Relaxed surfaces of CsLa8Zn4Ge3AsO9 (P21/m)

Miller indices refer to the conventional cell with roughly a = 7.2 Å, b = 4.1 Å, c = 35.3 Å, beta = 93.9°. A slab's termination, or an adsorbate's site, needn't be the most stable one. Unless it was free, the lattice is the bulk crystal's, which may come from another functional.

A (001) slab (2 As, 2 Cs, 6 Ge, 16 La, 18 O and 8 Zn atoms), relaxed in r2SCAN:
52
Lattice="4.1332 0 0 0 7.1516 0 0 0 51.4928" pbc="T T F"
Cs 3.1 3.028 8.399
Zn 3.1 0.511 10.992
Zn 1.033 4.225 11.088
As 1.033 1.793 11.158
Ge 3.1 5.335 11.257
La 3.1 2.994 13.54
La 1.033 6.542 13.523
O 3.1 0.622 14.152
O 1.033 4.143 14.18
O 1.033 6.552 15.937
O 3.1 2.984 15.957
La 3.1 0.598 16.532
La 1.033 4.169 16.553
Ge 1.033 1.788 18.973
Zn 3.1 2.981 18.959
Ge 3.1 5.366 18.977
Zn 1.033 6.558 18.959
La 3.1 0.597 21.382
La 1.033 4.174 21.376
O 3.1 2.983 21.986
O 1.033 6.558 21.989
O 3.1 0.598 23.775
O 1.033 4.172 23.766
La 3.1 2.986 24.358
La 1.033 6.555 24.359
O 3.1 5.355 25.738
O 1.033 1.796 25.755
La 3.1 0.597 27.134
La 1.033 4.166 27.135
O 3.1 2.98 27.726
O 1.033 6.554 27.718
O 3.1 0.594 29.504
O 1.033 4.169 29.507
La 3.1 2.978 30.117
La 1.033 6.554 30.111
Zn 3.1 0.593 32.534
Ge 1.033 1.785 32.515
Zn 1.033 4.171 32.533
Ge 3.1 5.364 32.52
La 3.1 2.982 34.94
La 1.033 6.554 34.961
O 1.033 4.168 35.536
O 3.1 0.6 35.556
O 3.1 3.008 37.312
O 1.033 6.529 37.341
La 3.1 0.61 37.97
La 1.033 4.157 37.953
Ge 1.033 1.816 40.236
As 3.1 5.358 40.335
Zn 3.1 2.926 40.405
Zn 1.033 6.64 40.501
Cs 1.033 4.123 43.094

A (21-2) slab (8 As, 8 Cs, 24 Ge, 64 La, 72 O and 32 Zn atoms), relaxed in r2SCAN:
208
Lattice="10.9306 0 0 3.1412 35.3365 0 0 0 27.9858" pbc="T T F"
Cs 4.878 17.764 8.211
Ge 13.032 28.366 8.25
Zn 4.403 28.309 8.385
La 11.961 12.06 8.639
As 6.981 14.512 8.742
O 11.203 33.207 8.814
O 1.168 9.837 8.881
Zn 9.261 14.714 8.94
Ge 2.783 20.637 8.953
La 11.148 30.923 8.998
O 9.921 11.48 9.206
Ge 7.75 6.735 9.434
La 9.912 9.151 9.376
La 8.964 33.898 9.472
O 1.151 3.575 9.645
La 11.186 25.946 9.562
O 9.067 31.59 9.605
Zn 8.648 28.388 9.723
La 9.92 4.239 9.821
Ge 6.33 28.528 9.767
O 3.775 0 9.921
Zn 2.654 14.789 9.923
Cs 9.028 18.138 9.876
O 11.178 23.725 9.927
La 1.229 1.319 10.03
La 5.069 12.305 9.964
O 9.89 1.832 10.126
Ge 11.25 14.792 10.224
Zn 11.796 20.435 10.212
O 9.025 25.401 10.175
O 4.039 33.369 10.151
Zn 5.587 6.884 10.307
O 4.962 10.104 10.309
O 2.675 11.84 10.269
La 4.118 31.056 10.289
La 9.022 23.09 10.357
La 12.658 33.98 10.384
La 2.758 9.362 10.549
O 12.723 31.559 10.617
As 6.701 20.936 10.676
Zn 12.871 28.559 10.704
Zn 4.267 20.717 10.842
La 4.193 26.122 10.896
O 10.227 35.192 10.921
O 4.93 3.852 11.085
La 2.74 4.56 11.109
Ge 11.406 6.952 11.056
Zn 6.744 15.037 11.105
La 8.992 12.382 11.176
La 4.963 1.54 11.296
O 12.78 25.673 11.266
Ge 10.485 28.6 11.31
O 8.999 9.976 11.413
La 12.872 23.182 11.438
O 4.126 23.936 11.357
O 2.656 2.201 11.537
Zn 8.966 6.995 11.581
O 6.664 11.916 11.622
La 8.119 31 11.63
O 8.091 33.319 11.584
As 4.291 14.821 11.683
La 5.804 34.014 11.703
La 6.637 9.495 11.856
Cs 2.043 17.821 11.939
O 5.707 31.633 11.912
O 9.094 4.02 11.954
La 8.137 26.244 12.138
O 0.496 0.325 12.166
Ge 10.456 20.857 12.2
Zn 5.804 28.714 12.168
La 9.016 1.67 12.34
La 6.671 4.687 12.341
O 8.168 23.861 12.432
Ge 4.344 7.175 12.464
La 1.93 12.573 12.526
Zn 10.549 15.167 12.568
O 5.834 25.765 12.619
O 12.116 33.544 12.606
O 6.792 2.347 12.712
O 1.987 10.175 12.683
Zn 8.074 20.761 12.655
Ge 3.409 28.735 12.664
La 5.79 23.264 12.805
La 12.05 31.141 12.931
Zn 1.959 7.186 12.979
O 10.567 11.973 12.951
Ge 8.202 15.137 12.992
Cs 5.827 18.071 13.082
La 9.779 34.151 13.094
La 10.574 9.578 13.235
O 9.794 31.762 13.348
O 4.312 0.514 13.387
O 1.954 4.261 13.416
As 3.546 21.063 13.522
La 12.039 26.393 13.461
Zn 9.688 28.855 13.644
La 1.895 1.859 13.737
La 10.579 4.91 13.722
O 12.077 24.025 13.725
La 5.889 12.757 13.802
Ge 8.292 7.262 13.91
Zn 12.101 20.979 13.929
O 10.5 2.527 14.004
O 5.899 10.34 14.016
O 9.726 25.83 13.97
O 5.125 33.643 13.981
Zn 3.524 15.191 14.057
Ge 7.334 28.908 14.076
La 9.736 23.413 14.184
La 13.73 34.311 14.249
Zn 5.937 7.315 14.342
O 3.548 12.145 14.261
La 5.046 31.26 14.264
La 3.586 9.777 14.524
As 12.08 15.107 14.464
O 8.172 0.319 14.599
O 5.831 4.408 14.638
O 13.671 31.909 14.57
La 5.051 26.592 14.751
La 5.846 2.019 14.892
Cs 9.798 18.099 14.904
Ge 7.423 21.033 14.994
O 5.058 24.197 15.035
Zn 2.736 28.984 15.007
La 3.575 5.03 15.055
La 9.836 12.906 15.181
Ge 1.285 7.435 15.322
Zn 7.552 15.409 15.331
O 2.708 25.995 15.303
O 8.833 33.823 15.274
O 3.509 2.626 15.38
O 9.791 10.405 15.367
Zn 5.076 21.003 15.418
La 2.765 23.597 15.46
Ge 11.281 28.995 15.522
O 7.458 12.309 15.553
La 8.954 31.483 15.645
La 6.609 34.501 15.646
O 1.057 0.508 15.82
Zn 9.821 7.456 15.818
La 7.488 9.926 15.848
Ge 5.169 15.313 15.786
Cs 2.651 18.349 16.047
O 6.531 32.15 16.031
O 9.918 4.537 16.074
La 8.988 26.676 16.13
La 9.821 2.156 16.283
As 11.334 21.349 16.302
O 7.534 2.851 16.402
La 7.506 5.17 16.356
O 8.962 24.254 16.364
Zn 6.659 29.176 16.405
O 12.969 33.97 16.449
La 2.753 12.988 16.548
O 11.5 12.234 16.629
O 6.626 26.194 16.573
Ge 5.14 7.571 16.675
O 2.845 10.497 16.72
La 10.663 34.63 16.689
La 6.633 23.788 16.81
Zn 8.881 21.133 16.881
Ge 4.22 29.218 16.93
La 12.885 31.61 16.876
O 10.695 32.318 16.9
O 5.399 0.978 17.065
La 11.432 10.048 17.09
Zn 11.358 15.453 17.143
Zn 2.754 7.612 17.282
As 8.924 15.234 17.31
O 2.902 4.611 17.368
La 12.868 26.808 17.437
La 2.967 2.19 17.602
La 6.604 13.08 17.628
La 0.577 5.114 17.697
O 12.95 24.33 17.717
O 10.663 26.066 17.676
Zn 10.038 29.287 17.679
O 0.655 2.802 17.835
O 6.601 10.77 17.811
Zn 3.829 15.735 17.774
Ge 4.375 21.378 17.762
O 5.736 34.338 17.86
La 10.556 23.865 18.022
La 3.465 34.851 17.956
O 8.709 0.834 18.065
O 4.447 12.446 18.059
Cs 6.597 18.032 18.109
Zn 2.04 21.381 18.063
Ge 9.296 7.642 18.218
La 5.705 31.931 18.165
Zn 6.977 7.783 18.263
O 3.543 32.595 18.341
O 6.558 4.58 18.381
La 4.439 10.224 18.424
La 6.661 2.272 18.513
La 5.714 27.02 18.609
Ge 7.876 29.435 18.552
O 5.704 24.69 18.78
La 4.477 5.247 18.988
Ge 1.911 15.533 19.033
Zn 6.364 21.456 19.046
O 3.527 26.333 19.104
O 4.422 2.963 19.172
As 8.644 21.658 19.244
La 3.664 24.11 19.347
Zn 11.223 7.862 19.6
Ge 2.593 7.804 19.735
Cs 10.747 18.406 19.775

A (010) slab (6 As, 6 Cs, 18 Ge, 48 La, 54 O and 24 Zn atoms), relaxed in r2SCAN:
156
Lattice="7.1516 0 0 -2.3505 35.1495 0 0 0 26.7129" pbc="T T F"
Cs 0.455 17.601 7.219
Ge 4.905 6.747 7.729
Ge 2.686 20.593 7.706
Ge 3.476 28.396 7.747
As 5.571 14.434 7.87
Zn 0.037 6.802 8.22
Zn 1.19 28.335 8.233
La 2.841 4.173 8.313
La 2.868 9.257 8.341
La -1.616 30.963 8.325
O 2.797 1.832 8.391
O 0.653 9.889 8.448
O 2.847 11.547 8.437
La 0.637 12.165 8.363
Zn 3.327 14.63 8.369
Zn 4.871 20.474 8.449
La 0.596 22.967 8.385
O 0.583 25.254 8.448
La -1.636 25.871 8.366
O -1.571 33.308 8.397
O 0.645 3.591 8.531
O 5.547 23.593 8.505
O 0.579 31.545 8.54
La 0.527 1.31 8.641
La 0.699 33.826 8.643
O 3.014 35.145 8.889
Zn 2.013 20.358 10.036
Ge 1.714 6.791 10.08
Zn 4.198 6.783 10.075
Zn -0.65 14.712 10.094
Ge 1.75 14.654 10.131
Cs 4.251 17.531 10.057
Ge -0.487 28.348 10.097
Zn 4.182 28.357 10.093
O 4.108 3.809 10.224
As -0.543 20.588 10.192
O 4.271 31.335 10.236
La 6.515 4.417 10.283
La 6.506 9.225 10.256
O 4.123 9.793 10.278
O -0.623 11.645 10.297
La 4.15 12.204 10.255
La 4.213 22.941 10.299
O 1.834 23.513 10.325
O 4.25 25.358 10.316
La 1.869 25.922 10.269
La 1.864 30.723 10.292
La 4.183 1.42 10.372
La 4.194 33.722 10.376
O 1.79 -0.003 10.462
O 6.55 2.043 10.496
O 1.828 33.098 10.499
Cs 0.562 17.618 12.196
La 2.949 4.507 12.327
Zn 0.545 6.824 12.252
Ge 5.281 6.853 12.293
La 2.939 9.209 12.343
O 0.57 9.832 12.319
O 2.958 11.612 12.322
La 0.593 12.245 12.339
As 5.364 14.57 12.275
Zn 2.931 14.749 12.264
Zn 5.337 20.444 12.312
Ge 2.963 20.51 12.302
O 0.666 25.315 12.344
Zn 0.681 28.324 12.268
Ge 3.098 28.299 12.311
La -1.724 30.642 12.337
O 2.977 2.136 12.368
O 0.609 3.913 12.361
La 0.662 22.892 12.357
O 5.438 23.527 12.374
La -1.707 25.931 12.364
O 0.616 31.232 12.371
O -1.752 33.015 12.374
O 5.359 -0.003 12.48
La 0.667 1.484 12.451
La 0.561 33.663 12.454
O 1.793 0.003 14.232
La 4.24 1.487 14.259
O 6.553 2.135 14.339
O 4.185 3.917 14.342
La 6.508 9.218 14.349
O -0.637 11.622 14.339
O 1.824 33.014 14.345
La 4.134 33.666 14.261
La 6.525 4.508 14.376
Zn 4.12 6.826 14.445
Ge 1.704 6.851 14.402
O 4.135 9.834 14.369
La 4.139 12.257 14.356
Ge 1.838 14.639 14.411
Zn -0.536 14.705 14.401
Zn 1.871 20.4 14.449
As -0.563 20.579 14.438
La 4.208 22.904 14.374
O 1.843 23.537 14.391
O 4.231 25.318 14.394
La 1.862 25.941 14.37
Ge -0.48 28.296 14.42
La 1.852 30.643 14.386
O 4.193 31.236 14.352
Cs 4.239 17.531 14.517
Zn 4.256 28.325 14.461
O 2.973 2.052 16.214
O -1.749 33.107 16.217
O 5.362 0.003 16.251
La 0.607 1.428 16.337
La 0.618 33.729 16.341
La 2.937 4.427 16.421
La 2.933 9.228 16.444
O 0.551 9.792 16.397
O 2.967 11.636 16.388
La 0.588 12.208 16.414
O 5.425 23.504 16.416
O 0.678 25.356 16.435
La -1.714 30.733 16.429
O 0.53 3.814 16.477
As 5.344 14.561 16.521
La 0.651 22.945 16.458
La -1.705 25.925 16.457
O 0.693 31.341 16.488
Zn 0.62 6.793 16.62
Ge 5.288 6.801 16.616
Zn 5.451 20.438 16.619
Ge 3.051 20.496 16.582
Zn 0.603 28.367 16.638
Ge 3.087 28.358 16.633
Zn 2.788 14.791 16.677
Cs 0.55 17.619 16.656
O 1.787 0.004 17.823
La 4.102 1.324 18.07
La 4.274 33.84 18.072
O 4.222 3.604 18.173
O -0.746 11.556 18.207
O 4.156 31.558 18.182
O 6.372 1.842 18.316
La 6.437 9.278 18.347
O 4.218 9.895 18.265
La 4.205 12.182 18.328
Zn -0.07 14.676 18.264
Zn 1.474 20.519 18.344
La 4.164 22.984 18.349
O 1.954 23.603 18.275
O 4.148 25.26 18.265
O 2.004 33.318 18.322
La 6.417 4.186 18.388
La 1.933 25.893 18.372
La 1.96 30.977 18.399
Zn 3.611 6.814 18.48
Zn 4.764 28.348 18.493
As -0.77 20.715 18.843
Ge 1.325 6.754 18.965
Ge 2.116 14.557 19.006
Ge -0.104 28.403 18.984
Cs 4.346 17.549 19.494

A (115) slab (8 As, 8 Cs, 24 Ge, 64 La, 72 O and 32 Zn atoms), relaxed in r2SCAN with the first 88 atoms held:
208
Lattice="8.2601 0 0 0.0455 39.9888 0 0 0 28.6895" pbc="T T F"
Ge 3.129 31.457 12.106
O 1.048 19.123 12.192
O 5.182 19.127 12.198
As 7.293 31.504 12.153
La 1.103 34.113 12.215
La 5.203 34.116 12.196
Zn 1.016 24.545 12.398
Zn 5.229 24.501 12.428
O 3.112 12.121 12.466
O 7.242 12.122 12.467
La 3.152 37.341 12.598
La 7.286 37.323 12.59
Ge 1.045 0.021 12.689
Ge 5.176 0.023 12.692
O 1.046 9.982 12.664
O 5.177 9.985 12.665
O 3.114 7.681 12.774
O 7.239 7.677 12.77
Cs 3.164 27.649 12.779
Cs 7.234 27.698 12.765
O 1.047 5.375 12.88
O 5.176 5.373 12.879
Ge 1.048 15.337 12.855
Ge 5.177 15.335 12.852
La 7.246 18.006 12.946
La 3.113 18.024 12.954
O 3.111 3.236 13.077
O 7.241 3.237 13.078
Zn 1.122 30.802 13.146
Zn 5.17 30.846 13.116
La 1.035 21.233 13.329
La 5.196 21.231 13.348
O 5.216 36.219 13.346
As 3.106 23.843 13.391
Ge 7.27 23.89 13.438
O 1.091 36.224 13.352
La 1.047 12.086 13.805
La 5.176 12.088 13.806
Zn 3.111 14.77 13.903
Zn 7.243 14.767 13.903
O 3.104 20.136 14.095
O 7.255 20.108 14.093
La 3.113 5.32 14.209
La 7.24 5.322 14.208
La 1.045 8.329 14.482
La 5.172 8.331 14.481
O 1.076 33.532 14.597
O 5.226 33.504 14.595
Zn 1.087 38.873 14.787
Zn 5.219 38.87 14.786
La 3.109 1.563 14.883
La 7.238 1.565 14.884
O 3.114 17.421 15.343
O 7.24 17.416 15.338
Ge 1.061 29.75 15.251
As 5.225 29.797 15.299
La 3.135 32.409 15.342
La 7.295 32.407 15.36
Zn 7.208 22.839 15.543
O 1.044 10.414 15.612
O 5.174 10.416 15.613
Zn 3.161 22.794 15.573
La 1.084 35.634 15.743
La 5.218 35.617 15.736
O 3.109 8.278 15.811
O 7.238 8.276 15.809
Ge 3.154 38.306 15.837
Ge 7.282 38.303 15.835
O 1.046 5.974 15.92
O 5.171 5.971 15.915
Cs 1.096 25.942 15.924
Cs 5.166 25.991 15.911
O 3.108 3.667 16.024
O 7.239 3.669 16.026
Ge 3.109 13.628 15.998
Ge 7.24 13.631 16
La 1.045 16.317 16.099
La 5.178 16.299 16.092
O 1.043 1.529 16.222
O 5.173 1.531 16.223
Zn 3.102 29.139 16.262
Zn 7.314 29.095 16.292
La 3.128 19.524 16.493
La 7.227 19.527 16.475
As 1.038 22.136 16.536
O 3.148 34.513 16.492
O 7.283 34.518 16.497
Ge 5.201 22.184 16.584
Zn 5.175 2.515 7.84
La 1.047 10.987 8.626
La 5.177 10.987 8.627
O 1.079 36.871 8.584
O 5.209 36.895 8.592
Zn 1.044 2 8.747
La 3.152 4.791 8.747
La 7.199 4.789 8.747
Ge 5.18 33.281 8.889
As 1.059 33.367 9.027
Cs 1.041 29.751 9.054
La 3.152 35.761 9.084
La 7.263 35.763 9.089
Zn 3.132 26.443 9.2
Cs 5.21 29.659 9.155
Ge 3.287 1.661 9.331
Ge 7.061 1.658 9.331
O 3.108 20.733 9.369
O 7.237 20.658 9.381
O 3.11 11.25 9.471
O 7.243 11.248 9.468
La 1.084 38.856 9.524
La 5.213 38.906 9.505
O 1.047 13.06 9.602
O 5.176 13.059 9.602
Ge 3.112 17.049 9.627
Zn 7.239 26.006 9.603
O 3.117 6.675 9.841
O 7.235 6.674 9.838
Ge 7.242 16.913 9.838
O 1.045 4.707 9.851
O 5.176 4.746 9.926
La 1.068 19.608 9.85
La 5.149 19.61 9.859
Zn 3.137 32.556 9.927
Zn 7.209 32.597 9.92
O 1.046 9.24 10.035
O 5.177 9.251 10.038
As 5.083 25.338 10.053
Ge 1.156 25.53 10.096
La 7.235 22.705 10.283
La 3.103 22.772 10.272
O 3.145 37.97 10.289
O 7.28 37.963 10.289
La 3.112 13.576 10.518
La 7.242 13.578 10.524
Zn 1.111 16.312 10.616
Zn 5.113 16.313 10.615
La 1.045 6.942 10.975
La 5.177 6.953 11.015
O 1.047 21.831 11.009
O 5.166 21.832 11.02
Zn 3.099 0.568 11.529
Zn 7.25 0.567 11.53
La 3.111 9.856 11.464
La 7.242 9.858 11.463
O 7.279 35.243 11.481
O 3.151 35.259 11.478
La 1.046 3.244 11.808
La 5.176 3.223 11.777
La 3.109 10.428 16.912
La 7.239 10.408 16.882
La 1.043 3.794 17.226
La 5.174 3.795 17.226
Zn 1.035 13.084 17.16
Zn 5.186 13.083 17.16
O 1.052 18.398 17.208
O 5.179 18.381 17.211
La 3.108 6.698 17.674
La 7.24 6.709 17.714
O 3.164 31.808 17.669
O 7.284 31.809 17.681
Zn 3.218 37.327 18.074
Zn 7.22 37.328 18.074
La 1.043 0.074 18.165
La 5.173 0.075 18.172
O 1.051 15.677 18.4
O 5.186 15.67 18.4
La 1.095 30.935 18.406
La 5.227 30.868 18.417
Ge 7.175 28.11 18.594
As 3.248 28.302 18.636
O 3.108 4.4 18.651
O 7.239 4.412 18.654
O 5.168 6.976 18.848
O 3.109 8.905 18.764
O 7.24 8.944 18.838
Zn 1.121 21.043 18.769
Zn 5.194 21.084 18.762
La 3.181 34.03 18.831
La 7.263 34.033 18.839
O 1.05 6.977 18.851
Ge 1.089 36.727 18.851
O 3.109 0.592 19.087
O 7.238 0.592 19.087
Zn 1.092 27.634 19.087
Ge 5.219 36.591 19.062
O 1.042 2.404 19.221
O 5.175 2.402 19.219
La 3.117 14.734 19.185
La 7.247 14.785 19.166
O 5.222 32.907 19.32
O 1.094 32.982 19.308
Ge 1.224 11.993 19.359
Ge 4.998 11.99 19.358
Cs 3.121 23.981 19.534
Zn 5.198 27.197 19.49
La 1.068 17.877 19.6
La 5.179 17.879 19.605
Cs 7.29 23.889 19.635
As 7.272 20.273 19.663
Ge 3.151 20.359 19.801
La 1.086 8.862 19.943
La 5.134 8.86 19.942
Zn 7.241 11.651 19.942
La 3.109 2.664 20.063
La 7.239 2.664 20.063
O 3.122 16.745 20.097
O 7.252 16.769 20.106
Zn 3.111 11.137 20.849

A (115) slab (8 As, 8 Cs, 24 Ge, 64 La, 72 O and 32 Zn atoms), relaxed in r2SCAN with the first 88 atoms held:
208
Lattice="8.2601 0 0 0.0455 39.9888 0 0 0 28.6895" pbc="T T F"
Ge 3.129 31.457 12.106
O 1.048 19.123 12.192
O 5.182 19.127 12.198
As 7.293 31.504 12.153
La 1.103 34.113 12.215
La 5.203 34.116 12.196
Zn 1.016 24.545 12.398
Zn 5.229 24.501 12.428
O 3.112 12.121 12.466
O 7.242 12.122 12.467
La 3.152 37.341 12.598
La 7.286 37.323 12.59
Ge 1.045 0.021 12.689
Ge 5.176 0.023 12.692
O 1.046 9.982 12.664
O 5.177 9.985 12.665
O 3.114 7.681 12.774
O 7.239 7.677 12.77
Cs 3.164 27.649 12.779
Cs 7.234 27.698 12.765
O 1.047 5.375 12.88
O 5.176 5.373 12.879
Ge 1.048 15.337 12.855
Ge 5.177 15.335 12.852
La 7.246 18.006 12.946
La 3.113 18.024 12.954
O 3.111 3.236 13.077
O 7.241 3.237 13.078
Zn 1.122 30.802 13.146
Zn 5.17 30.846 13.116
La 1.035 21.233 13.329
La 5.196 21.231 13.348
O 5.216 36.219 13.346
As 3.106 23.843 13.391
Ge 7.27 23.89 13.438
O 1.091 36.224 13.352
La 1.047 12.086 13.805
La 5.176 12.088 13.806
Zn 3.111 14.77 13.903
Zn 7.243 14.767 13.903
O 3.104 20.136 14.095
O 7.255 20.108 14.093
La 3.113 5.32 14.209
La 7.24 5.322 14.208
La 1.045 8.329 14.482
La 5.172 8.331 14.481
O 1.076 33.532 14.597
O 5.226 33.504 14.595
Zn 1.087 38.873 14.787
Zn 5.219 38.87 14.786
La 3.109 1.563 14.883
La 7.238 1.565 14.884
O 3.114 17.421 15.343
O 7.24 17.416 15.338
Ge 1.061 29.75 15.251
As 5.225 29.797 15.299
La 3.135 32.409 15.342
La 7.295 32.407 15.36
Zn 7.208 22.839 15.543
O 1.044 10.414 15.612
O 5.174 10.416 15.613
Zn 3.161 22.794 15.573
La 1.084 35.634 15.743
La 5.218 35.617 15.736
O 3.109 8.278 15.811
O 7.238 8.276 15.809
Ge 3.154 38.306 15.837
Ge 7.282 38.303 15.835
O 1.046 5.974 15.92
O 5.171 5.971 15.915
Cs 1.096 25.942 15.924
Cs 5.166 25.991 15.911
O 3.108 3.667 16.024
O 7.239 3.669 16.026
Ge 3.109 13.628 15.998
Ge 7.24 13.631 16
La 1.045 16.317 16.099
La 5.178 16.299 16.092
O 1.043 1.529 16.222
O 5.173 1.531 16.223
Zn 3.102 29.139 16.262
Zn 7.314 29.095 16.292
La 3.128 19.524 16.493
La 7.227 19.527 16.475
As 1.038 22.136 16.536
O 3.148 34.513 16.492
O 7.283 34.518 16.497
Ge 5.201 22.184 16.584
Zn 5.175 2.515 7.844
La 1.047 11.018 8.638
La 5.176 11.017 8.639
O 1.082 36.87 8.589
O 5.212 36.886 8.594
Zn 1.045 2.007 8.727
La 3.154 4.784 8.756
La 7.197 4.784 8.755
Ge 5.186 33.252 8.918
Cs 1.046 29.729 9.033
As 1.066 33.36 9.013
La 3.153 35.769 9.09
La 7.27 35.769 9.093
Cs 5.233 29.613 9.183
Ge 3.284 1.656 9.325
Ge 7.065 1.654 9.324
Zn 3.103 26.454 9.282
O 3.112 20.73 9.358
O 7.24 20.691 9.379
O 3.11 11.271 9.479
O 7.243 11.27 9.478
La 1.086 38.863 9.53
La 5.216 38.908 9.51
O 1.047 13.085 9.612
O 5.177 13.084 9.613
Zn 7.233 26.049 9.602
Ge 3.113 17.047 9.721
O 3.118 6.678 9.838
O 7.234 6.679 9.835
Ge 7.242 17.007 9.764
La 1.058 19.613 9.845
O 1.045 4.713 9.857
O 5.176 4.746 9.932
La 5.166 19.617 9.854
Zn 3.132 32.54 9.92
Zn 7.236 32.58 9.915
O 1.046 9.252 10.029
O 5.176 9.265 10.033
Ge 1.13 25.432 10.032
As 5.08 25.385 10.082
La 7.244 22.725 10.288
La 3.105 22.766 10.266
O 3.148 37.966 10.286
O 7.282 37.959 10.285
La 3.112 13.599 10.544
La 7.242 13.601 10.545
Zn 1.063 16.319 10.604
Zn 5.163 16.32 10.604
La 1.045 6.945 10.976
La 5.177 6.955 11.017
O 1.054 21.831 11.015
O 5.167 21.842 11.023
Zn 3.1 0.571 11.532
Zn 7.25 0.569 11.532
La 3.111 9.86 11.463
La 7.242 9.862 11.462
O 7.28 35.238 11.477
O 3.152 35.255 11.475
La 1.046 3.241 11.808
La 5.176 3.217 11.782
La 3.109 10.434 16.907
La 7.239 10.41 16.881
La 1.043 3.79 17.227
La 5.174 3.791 17.227
Zn 1.035 13.082 17.157
Zn 5.185 13.081 17.158
O 1.051 18.402 17.213
O 5.179 18.385 17.215
La 3.108 6.696 17.672
La 7.24 6.706 17.713
O 3.163 31.798 17.667
O 7.277 31.809 17.675
La 1.044 0.051 18.145
La 5.173 0.053 18.146
Zn 3.168 37.32 18.086
Zn 7.268 37.321 18.086
O 1.049 15.681 18.404
O 5.183 15.675 18.404
La 1.087 30.916 18.402
La 5.225 30.874 18.424
As 3.251 28.255 18.608
O 3.109 4.386 18.656
O 7.239 4.399 18.66
Ge 7.201 28.208 18.657
O 3.109 8.906 18.757
O 7.24 8.938 18.832
Zn 1.095 21.06 18.774
Zn 5.198 21.1 18.77
La 3.165 34.023 18.836
La 7.273 34.028 18.844
O 1.051 6.972 18.855
O 5.167 6.973 18.852
Ge 1.088 36.633 18.926
Ge 5.218 36.593 18.968
O 3.109 0.567 19.076
O 7.238 0.566 19.078
Zn 1.098 27.591 19.087
O 1.042 2.382 19.212
O 5.175 2.381 19.21
La 3.115 14.732 19.179
La 7.245 14.777 19.159
O 1.09 32.949 19.31
O 5.218 32.91 19.332
Ge 1.22 11.997 19.365
Ge 5.001 11.995 19.365
Zn 5.227 27.186 19.407
Cs 3.098 24.027 19.507
La 1.061 17.871 19.597
La 5.178 17.871 19.6
As 7.265 20.28 19.677
Cs 7.284 23.911 19.657
Ge 3.144 20.388 19.771
La 1.088 8.868 19.935
La 5.131 8.867 19.934
Zn 7.24 11.644 19.963
La 3.109 2.635 20.051
La 7.238 2.633 20.051
O 3.119 16.754 20.096
O 7.249 16.77 20.1
Zn 3.11 11.136 20.846
